Relaxed structures: In0.1875Al0.8125As/Al0.6875Ga0.3125As0.625Sb0.375 on GaAs(001)

Each layer is strained to the substrate's lattice, and an alloy is one quasirandom cell.

Bulk Al0.6875Ga0.3125As0.625Sb0.375, strained in its (001) plane (11 Al, 10 As, 5 Ga and 6 Sb atoms), relaxed in r2SCAN+rVV10:
32
Lattice="7.9917 0 0 0 7.9917 0 0 0 12.0368" pbc="T T T"
Al 4.087 0.006 0.607
Al 4.089 3.99 0.609
Al 7.879 0.125 0.721
Al 7.882 3.874 0.72
Sb 2.023 0.043 2.196
As 5.947 0.043 2.201
Sb 2.025 3.956 2.2
As 5.949 3.955 2.203
Al 5.986 5.997 3.577
Ga 5.905 1.997 3.717
Al 1.988 5.998 3.774
Al 2.129 1.997 3.893
As 4.055 2.005 5.336
Sb 7.963 1.995 5.334
Sb 4.044 5.992 5.32
Sb 7.932 5.995 5.336
Ga 4.019 0.094 6.847
Al 4.015 3.893 6.865
Ga 7.975 0.001 6.968
Ga 7.972 3.994 6.964
As 2.038 0.032 8.324
As 5.958 0.032 8.334
As 2.033 3.96 8.327
As 5.959 3.962 8.336
Al 2.11 5.993 9.707
Ga 5.902 5.994 9.685
Al 2.003 1.996 9.811
Al 5.987 1.998 9.782
As 4.02 1.998 11.221
As 7.963 1.998 11.211
As 4.024 5.993 11.226
Sb 7.971 5.996 11.235

A superlattice of the two layers (38 Al, 37 As, 6 Ga, 4 In and 11 Sb atoms), relaxed in r2SCAN:
96
Lattice="7.9917 0 0 0 7.9917 0 0 0 35.5473" pbc="T T T"
Al 4.028 0.083 0.742
Al 4.024 3.919 0.737
Al 7.955 3.984 0.874
In 7.962 7.987 0.862
As 2.041 3.979 2.194
As 2.139 0.014 2.278
As 5.846 0.014 2.34
As 5.94 3.981 2.259
Al 2.073 5.977 3.64
Al 2.054 2.012 3.671
Al 5.934 2.013 3.712
Al 5.917 5.979 3.681
As 0.008 5.993 4.934
As 0.008 1.999 4.975
As 3.983 2.008 5.194
As 3.984 5.984 5.187
In 0.001 4.008 6.595
Al 3.99 3.997 6.608
In 0.001 7.98 6.594
Al 3.99 7.991 6.613
As 2.103 3.999 8.116
As 5.885 3.999 8.115
As 2.091 7.99 8.136
As 5.896 7.99 8.135
Al 2.043 2.011 9.521
Al 5.942 2.011 9.528
Al 2.043 5.983 9.523
Al 5.941 5.983 9.53
As 0.003 2.095 10.848
As 0.002 5.9 10.848
As 3.986 1.997 11.012
As 3.985 5.998 11.008
In 0.013 0.001 12.376
Al 0.01 3.998 12.366
Al 3.981 4.001 12.421
Al 3.98 7.989 12.428
As 1.98 4.003 13.844
As 6.008 4.003 13.788
As 2.079 7.989 13.945
As 5.909 7.988 13.888
Al 5.981 2.023 15.222
Al 5.996 5.972 15.242
Al 2.006 2.023 15.298
Al 1.996 5.973 15.319
As 4.032 2.024 16.68
As 7.951 2.005 16.656
As 4.036 5.973 16.689
As 7.952 5.991 16.709
Al 4.093 0.005 18.069
Al 7.883 0.03 18.098
Al 4.094 3.996 18.115
Al 7.885 3.971 18.11
Sb 2.006 0.031 19.61
As 5.976 0.028 19.617
Sb 1.998 3.97 19.635
As 5.986 3.974 19.639
Al 5.993 6.003 21.009
Ga 5.946 1.995 21.12
Al 1.986 6.005 21.206
Al 2.119 1.992 21.295
As 4.066 2.005 22.714
Sb 4.045 5.991 22.735
Sb 7.977 1.992 22.754
Sb 7.934 5.999 22.76
Ga 4.025 0.101 24.24
Al 4.018 3.885 24.26
Ga 7.98 0.002 24.381
Ga 7.975 3.993 24.373
As 2.045 0.034 25.718
As 5.959 0.035 25.73
As 2.038 3.957 25.723
As 5.958 3.959 25.735
Al 2.111 5.995 27.094
Ga 5.91 5.997 27.075
Al 2.002 1.993 27.199
Al 5.987 1.994 27.174
As 4.017 1.988 28.596
As 7.965 1.994 28.596
As 4.025 6 28.6
Sb 7.977 5.997 28.628
Al 4.077 0.004 30.025
Al 4.08 3.988 29.992
Al 7.884 0.128 30.146
Al 7.883 3.868 30.139
Sb 2.025 0.045 31.626
As 5.94 0.044 31.607
Sb 2.042 3.948 31.594
As 5.926 3.95 31.581
Al 5.963 5.983 32.95
Ga 5.884 2.007 33.107
Al 1.995 5.978 33.174
Al 2.161 2.01 33.309
Sb 7.959 2.077 34.669
Sb 7.909 5.896 34.672
Sb 4.048 6 34.723
As 4.07 1.999 34.783
